Relaxed structures: P4/nmm ZrSiSe(001) on I-42d SiO2(110)

2 cells of ZrSiSe(001) on 1 of SiO2(110), with [1-10] along [1-11]; the film is strained by +1.1% and −4.3% in the plane and +2.3% along its normal. The learned potential PET-MAD placed the film on the substrate, for up to three pairs of terminations. DFT then relaxed up to 6 Å on each side of the interface, with the rest of the substrate held and the rest of the film rigid, and the same atoms of each slab alone.

The interface (22 O, 8 Se, 19 Si and 8 Zr atoms), relaxed in r2SCAN+rVV10:
57
Lattice="5.025 0 0 -0.2748 5.0174 0 0 0 50.4" pbc="T T F"
O 0.726 2.079 7.614
Si 1.906 2.477 8.47
O 2.495 3.944 8.749
O 2.734 1.488 9.436
Si 2.254 4.988 9.959
O 0.75 4.742 10.491
O 3.265 4.736 11.187
Si 0.012 0 11.713
O 0.188 1.528 12.201
O 0.05 4.034 12.952
Si -0.137 2.509 13.443
O 3.375 2.238 13.934
O 0.863 2.238 14.679
Si 2.375 2.509 15.17
O 2.563 4.034 15.661
O 2.7 1.525 16.407
Si 2.513 0 16.897
O 0.725 4.747 17.388
O 3.238 4.747 18.134
Si 0 0 18.625
O 0.188 1.525 19.116
O 0.05 4.034 19.861
Si -0.137 2.509 20.352
O 3.369 2.253 20.833
O 0.858 2.227 21.591
Si 2.371 2.521 22.072
O 2.525 4.053 22.552
O 2.726 1.544 23.305
Si 2.544 0.021 23.802
O 0.779 4.792 24.367
O 3.314 4.737 24.99
Si 0.007 0.227 25.502
O 0.14 1.636 26.177
Se 2.643 1.679 27.519
Se 0.015 4.144 27.543
Zr 0.134 1.649 28.512
Zr 2.514 4.186 28.641
Si 1.463 0.419 30.755
Si 3.979 0.424 30.778
Si 1.318 2.921 30.77
Si 3.84 2.923 30.75
Zr 2.65 1.672 32.936
Zr 0 4.181 32.936
Se 0.137 1.672 34.007
Se 2.512 4.181 34.007
Se 2.65 1.674 36.265
Se 0 4.182 36.265
Zr 0.138 1.672 37.336
Zr 2.513 4.181 37.336
Si 1.459 0.413 39.484
Si 3.973 0.416 39.511
Si 1.324 2.925 39.511
Si 3.834 2.922 39.484
Zr 2.644 1.667 41.649
Zr -0.006 4.175 41.649
Se 0.13 1.667 42.812
Se 2.505 4.176 42.812

The slab of I-42d SiO2(110) alone (22 O and 11 Si atoms), relaxed in r2SCAN+rVV10:
33
Lattice="5.025 0 0 -0.2748 5.0174 0 0 0 32" pbc="T T F"
O 0.726 2.079 6.683
Si 1.906 2.477 7.539
O 2.495 3.944 7.817
O 2.734 1.488 8.505
Si 2.254 4.988 9.028
O 0.75 4.742 9.56
O 3.265 4.736 10.255
Si 0.012 0 10.782
O 0.188 1.528 11.269
O 0.05 4.034 12.021
Si -0.137 2.509 12.511
O 3.375 2.238 13.002
O 0.863 2.238 13.748
Si 2.375 2.509 14.239
O 2.563 4.034 14.73
O 2.7 1.525 15.475
Si 2.513 0 15.966
O 0.725 4.747 16.457
O 3.238 4.747 17.203
Si 0 0 17.694
O 0.188 1.525 18.184
O 0.05 4.034 18.93
Si -0.137 2.509 19.421
O 3.372 2.239 19.905
O 0.861 2.236 20.659
Si 2.378 2.486 21.153
O 2.581 3.992 21.684
O 2.704 1.477 22.362
Si 2.268 4.988 22.913
O 0.765 4.694 23.432
O 3.325 4.81 24.12
Si 0.008 0.461 24.391
O 0.34 1.694 25.197

The strained slab of P4/nmm ZrSiSe(001) alone (8 Se, 8 Si and 8 Zr atoms), relaxed in r2SCAN+rVV10:
24
Lattice="5.025 0 0 -0.2748 5.0174 0 0 0 28.8" pbc="T T F"
Se 2.647 1.69 6.695
Se -0.002 4.199 6.695
Zr 0.135 1.69 7.862
Zr 2.51 4.199 7.862
Si 1.46 0.436 10.014
Si 3.973 0.436 10.039
Si 1.323 2.945 10.039
Si 3.835 2.945 10.015
Zr 2.648 1.69 12.201
Zr -0.002 4.199 12.201
Se 0.135 1.69 13.273
Se 2.51 4.199 13.273
Se 2.648 1.691 15.53
Se -0.002 4.2 15.53
Zr 0.136 1.69 16.602
Zr 2.511 4.199 16.602
Si 1.457 0.431 18.75
Si 3.832 2.94 18.75
Si 3.972 0.434 18.777
Si 1.322 2.943 18.777
Zr 2.642 1.685 20.915
Zr -0.008 4.193 20.915
Se 0.128 1.685 22.078
Se 2.503 4.194 22.078
